Relaxed crystal structures

Tl2SbCl5 (C2), relaxed in HSEsol:
{"group": "C2", "cell": {"a": 13.176, "b": 5.867, "c": 8.84, "beta": 119.89}, "sites": [["Tl", "4c", 0.2037, 0, 0.7362], ["Sb", "2a", 0, 0.9836, 0], ["Cl", "2a", 0, 0.3916, 0], ["Cl", "4c", 0.0434, 0.0035, 0.3203], ["Cl", "4c", 0.2247, 0.0034, 0.1105]]}

Cs2CuSbCl6 (Fm-3m), relaxed in HSEsol:
{"group": "Fm-3m", "cell": {"a": 10.305}, "sites": [["Cs", "8c", 0.25, 0.25, 0.25], ["Sb", "4a", 0, 0, 0], ["Cu", "4b", 0.5, 0.5, 0.5], ["Cl", "24e", 0.256, 0, 0]]}

Cs2InSbCl6 (Fm-3m), relaxed in HSEsol:
{"group": "Fm-3m", "cell": {"a": 11.107}, "sites": [["Cs", "8c", 0.25, 0.25, 0.25], ["Sb", "4a", 0, 0, 0], ["In", "4b", 0.5, 0.5, 0.5], ["Cl", "24e", 0.2368, 0, 0]]}

Cs2SbBrCl5 (P4/mmm), relaxed in HSEsol:
{"group": "P4/mmm", "cell": {"a": 7.536, "c": 10.29}, "sites": [["Cs", "4i", 0, 0.5, 0.2251], ["Sb", "1a", 0, 0, 0], ["Sb", "1d", 0.5, 0.5, 0.5], ["Br", "2g", 0, 0, 0.2709], ["Cl", "2h", 0.5, 0.5, 0.2693], ["Cl", "4j", 0.2469, 0.2469, 0], ["Cl", "4k", 0.2771, 0.2771, 0.5]]}

Cs2SbICl5 (P4/mmm), relaxed in HSEsol:
{"group": "P4/mmm", "cell": {"a": 7.702, "c": 10.398}, "sites": [["Cs", "4i", 0, 0.5, 0.2215], ["Sb", "1a", 0, 0, 0], ["Sb", "1d", 0.5, 0.5, 0.5], ["I", "2g", 0, 0, 0.2879], ["Cl", "2h", 0.5, 0.5, 0.2709], ["Cl", "4j", 0.2419, 0.2419, 0], ["Cl", "4k", 0.2822, 0.2822, 0.5]]}

Cs4Sb2Br3Cl9 (R3m), relaxed in HSEsol:
{"group": "R3m", "cell": {"a": 7.447, "c": 36.361}, "sites": [["Cs", "3a", 0, 0, 0.113], ["Cs", "3a", 0, 0, 0.3605], ["Cs", "3a", 0, 0, 0.6084], ["Cs", "3a", 0, 0, 0.8607], ["Sb", "3a", 0, 0, -0.0145], ["Sb", "3a", 0, 0, 0.4862], ["Br", "9b", 0.8296, 0.1704, 0.027], ["Cl", "9b", 0.1568, 0.8432, 0.9455], ["Cl", "9b", 0.8414, 0.1586, 0.5259], ["Cl", "9b", 0.1581, 0.8419, 0.4467]]}

Cs2SbICl5 (Cmmm), relaxed in HSEsol:
{"group": "Cmmm", "cell": {"a": 10.576, "b": 10.69, "c": 10.718}, "sites": [["Cs", "8m", 0.25, 0.25, 0.2847], ["Sb", "2a", 0, 0, 0], ["Sb", "2c", 0.5, 0, 0.5], ["I", "4g", 0.2591, 0, 0], ["Cl", "4i", 0, 0.2252, 0], ["Cl", "4k", 0, 0, 0.2254], ["Cl", "4h", 0.2513, 0, 0.5], ["Cl", "4j", 0, 0.2538, 0.5], ["Cl", "4l", 0, 0.5, 0.2545]]}

Cs4Sb2Br3Cl9 (Cmm2), relaxed in HSEsol:
{"group": "Cmm2", "cell": {"a": 10.604, "b": 10.635, "c": 10.458}, "sites": [["Cs", "4c", 0.25, 0.25, 0.281], ["Cs", "4c", 0.25, 0.25, 0.7246], ["Sb", "2a", 0, 0, 0.0002], ["Sb", "2b", 0, 0.5, 0.5023], ["Br", "4d", 0.2385, 0, 0.0024], ["Br", "2b", 0, 0.5, 0.2294], ["Cl", "4e", 0, 0.2245, 0.0007], ["Cl", "2a", 0, 0, 0.2289], ["Cl", "2a", 0, 0, 0.7719], ["Cl", "4d", 0.252, 0, 0.5048], ["Cl", "4e", 0, 0.2527, 0.5049], ["Cl", "2b", 0, 0.5, 0.7486]]}

Cs4Sb2Br3Cl9 (Amm2), relaxed in HSEsol:
{"group": "Amm2", "cell": {"a": 10.53, "b": 10.504, "c": 10.585}, "sites": [["Cs", "8f", 0.256, 0.252, 0.25], ["Sb", "2a", 0, 0, -0.0002], ["Sb", "2b", 0.5, 0, 0.4999], ["Br", "4d", 0, 0.2522, -0.0003], ["Br", "2a", 0, 0, 0.2515], ["Cl", "2a", 0, 0, 0.7646], ["Cl", "4c", 0.2387, 0, -0.0021], ["Cl", "4c", 0.2634, 0, 0.5003], ["Cl", "4e", 0.5, 0.2379, 0.5001], ["Cl", "2b", 0.5, 0, 0.2638], ["Cl", "2b", 0.5, 0, 0.7364]]}

Cs4Sb2I3Cl9 (Amm2), relaxed in HSEsol:
{"group": "Amm2", "cell": {"a": 10.631, "b": 10.908, "c": 11.055}, "sites": [["Cs", "8f", 0.2844, 0.2527, 0.25], ["Sb", "2a", 0, 0, -0.0198], ["Sb", "2b", 0.5, 0, 0.4981], ["I", "2a", 0, 0, 0.2287], ["I", "4c", 0.2186, 0, 0.4996], ["Cl", "4d", 0, 0.2191, -0.0235], ["Cl", "2a", 0, 0, 0.7664], ["Cl", "4c", 0.2263, 0, -0.0221], ["Cl", "4e", 0.5, 0.2413, 0.4989], ["Cl", "2b", 0.5, 0, 0.2604], ["Cl", "2b", 0.5, 0, 0.7374]]}

Cs4Sb2I3Cl9 (Cm), relaxed in HSEsol:
{"group": "Cm", "cell": {"a": 10.903, "b": 11.169, "c": 10.646, "beta": 90.34}, "sites": [["Cs", "4b", 0.24, 0.2568, 0.29], ["Cs", "4b", 0.2397, 0.2538, 0.718], ["Sb", "2a", 0.9826, 0, -0.013], ["Sb", "2a", 0.4869, 0, 0.4969], ["I", "2a", 0.2292, 0, 0.0482], ["I", "2a", 0.4949, 0, 0.2016], ["I", "2a", 0.4816, 0, 0.7689], ["Cl", "2a", 0.7689, 0, 0.9441], ["Cl", "2a", 0.9356, 0, 0.2097], ["Cl", "2a", 0.0193, 0, 0.7634], ["Cl", "4b", 0.9761, 0.2159, -0.0142], ["Cl", "4b", 0.4884, 0.2358, 0.5002], ["Cl", "2a", 0.2483, 0, 0.4918], ["Cl", "2a", 0.7303, 0, 0.5045]]}

Cs4Sb2I3Cl9 (P4/nmm), relaxed in HSEsol:
{"group": "P4/nmm", "origin": 1, "cell": {"a": 10.988, "c": 10.609}, "sites": [["Cs", "8j", 0.2586, 0.7586, 0.2186], ["Sb", "2a", 0, 0, 0], ["Sb", "2c", 0, 0.5, 0.5112], ["I", "4f", 0, 0, 0.2819], ["I", "2c", 0, 0.5, 0.2517], ["Cl", "2c", 0, 0.5, 0.7372], ["Cl", "8i", 0, 0.2395, 1.0026], ["Cl", "8i", 0, 0.2827, 0.517]]}
